Relaxed point defects in BeSiP2 (Pna21)

Each is one defect in a periodic cell, named by the atoms that it adds and removes. Nearby atoms may have rearranged, and its site needn't be the most stable one. Unless it was free, the lattice is the bulk crystal's, which may come from another functional.

One interstitial H atom (Be16HP32Si16, charge +1), loosely relaxed in r2SCAN+rVV10:
65
Lattice="-6.2155 -7.1904 5.9474 6.2155 -7.1904 5.9474 -6.2155 7.1904 5.9474" pbc="T T T"
P 0.551 -2.679 2.258
Be -0.741 -1.234 3.078
P -3.63 -6.23 5.239
P 2.581 -6.226 5.239
P -0.52 -4.549 5.243
P -3.607 -2.738 5.168
P -0.514 -0.877 5.189
P -3.63 0.965 5.249
Be -5.688 -6.315 5.901
Be -2.563 -4.477 5.949
Si -5.707 -2.679 5.946
Si -5.701 4.495 5.943
Be 0.541 -6.293 5.959
Be 3.647 -4.482 5.952
Si 0.531 -2.712 5.969
Si -2.621 -0.895 5.972
Be -5.677 0.901 5.952
Be -2.575 2.716 5.964
P 0.511 -6.324 8.14
P -5.587 -6.122 8.096
P -2.556 -4.388 8.129
P 3.609 -4.43 8.132
P -5.705 0.853 8.13
P -2.609 2.766 8.142
P 0.526 -9.828 8.219
P -2.572 -8.124 8.211
P 3.578 -8.131 8.191
P -5.666 -2.586 8.207
P 0.559 -2.622 8.222
P -2.569 -0.93 8.225
Be -3.626 -9.87 8.946
Be 2.56 -9.899 8.936
Be -0.521 -8.071 8.929
Si 2.601 -6.264 8.943
Si -3.487 -6.227 8.944
Si -0.469 -4.472 8.929
Be -3.628 -2.676 8.938
Be -6.74 -0.862 8.934
Be -0.518 -0.878 8.927
Si -3.613 0.921 8.928
Si -6.718 2.67 8.931
Si -6.747 -4.373 8.954
H -6.071 -7.037 9.05
P -3.594 -9.923 11.116
P -0.494 -8.029 11.104
P -9.814 -2.733 11.115
P -3.604 -2.743 11.111
P -0.501 -0.855 11.118
P -6.705 -0.842 11.113
P -0.526 -11.729 11.189
P -3.628 -6.228 11.189
P -6.745 -4.532 11.195
P -0.524 -4.542 11.185
Si -2.585 -8.083 11.906
Be -5.679 -6.29 11.881
Be -2.567 -4.475 11.909
Si -5.699 -2.681 11.909
Si -8.803 -0.89 11.897
Si -2.606 -0.894 11.881
P -5.713 -6.328 14.073
P -2.6 -4.433 14.087
P -2.565 -8.121 14.165
Be -3.62 -9.867 14.882
Si -3.614 -6.275 14.868
Si -6.727 -4.491 14.87

One interstitial H atom (Be16HP32Si16, charge -1), relaxed in r2SCAN+rVV10:
65
Lattice="-6.2155 -7.1904 5.9474 6.2155 -7.1904 5.9474 -6.2155 7.1904 5.9474" pbc="T T T"
P 0.541 -2.639 2.261
Be -0.522 -0.897 2.966
P -3.619 -2.725 5.118
P -0.495 -0.865 5.148
P -3.643 -6.242 5.206
P 2.591 -6.236 5.2
P -0.528 -4.544 5.212
P -3.631 0.958 5.201
Be -5.687 -6.293 5.946
Be 0.547 -6.3 5.901
Be -2.59 -4.473 5.894
Be 3.644 -4.48 5.926
Si -5.719 -2.678 5.915
Si -2.595 -0.895 5.918
Be -5.681 0.909 5.936
Be -2.574 2.713 5.919
Si -5.691 4.522 5.95
Si 0.507 -2.702 5.985
P -5.692 -6.355 8.128
P 0.551 -6.397 8.059
P -2.674 -4.384 8.052
P 3.614 -4.442 8.109
P -5.717 0.843 8.116
P -2.611 2.753 8.107
P 0.529 -9.871 8.177
P -2.568 -8.137 8.173
P 3.655 -8.149 8.185
P 0.459 -2.778 8.223
P -5.706 -2.641 8.179
P -2.572 -0.941 8.18
Be -3.634 -9.88 8.912
Be 2.572 -9.885 8.892
Be -0.513 -8.097 8.88
Si -3.551 -6.251 8.91
Si 2.612 -6.292 8.883
Si -6.716 -4.511 8.886
Be -3.662 -2.669 8.89
Be -0.513 -0.963 8.894
Be -6.77 -0.897 8.897
Si -3.61 0.905 8.89
Si -6.723 2.694 8.903
Si -0.692 -4.779 9.011
H -1.476 -6.049 9.635
P -3.614 -9.925 11.096
P -0.494 -8.019 11.06
P -9.822 -2.738 11.071
P -3.602 -2.739 11.076
P -6.715 -0.853 11.074
P -0.49 -0.842 11.082
P -0.527 -11.735 11.156
P -3.665 -6.222 11.17
P -6.746 -4.543 11.151
P -0.519 -4.516 11.22
Si -2.599 -8.071 11.858
Be -5.7 -6.302 11.882
Be -2.573 -4.486 11.894
Si -5.703 -2.698 11.865
Si -8.815 -0.903 11.867
Si -2.587 -0.899 11.87
P -2.595 -8.146 14.123
P -5.73 -6.378 14.061
P -2.615 -4.446 14.07
Be -3.691 -9.903 14.828
Si -3.627 -6.294 14.842
Si -6.725 -4.526 14.84
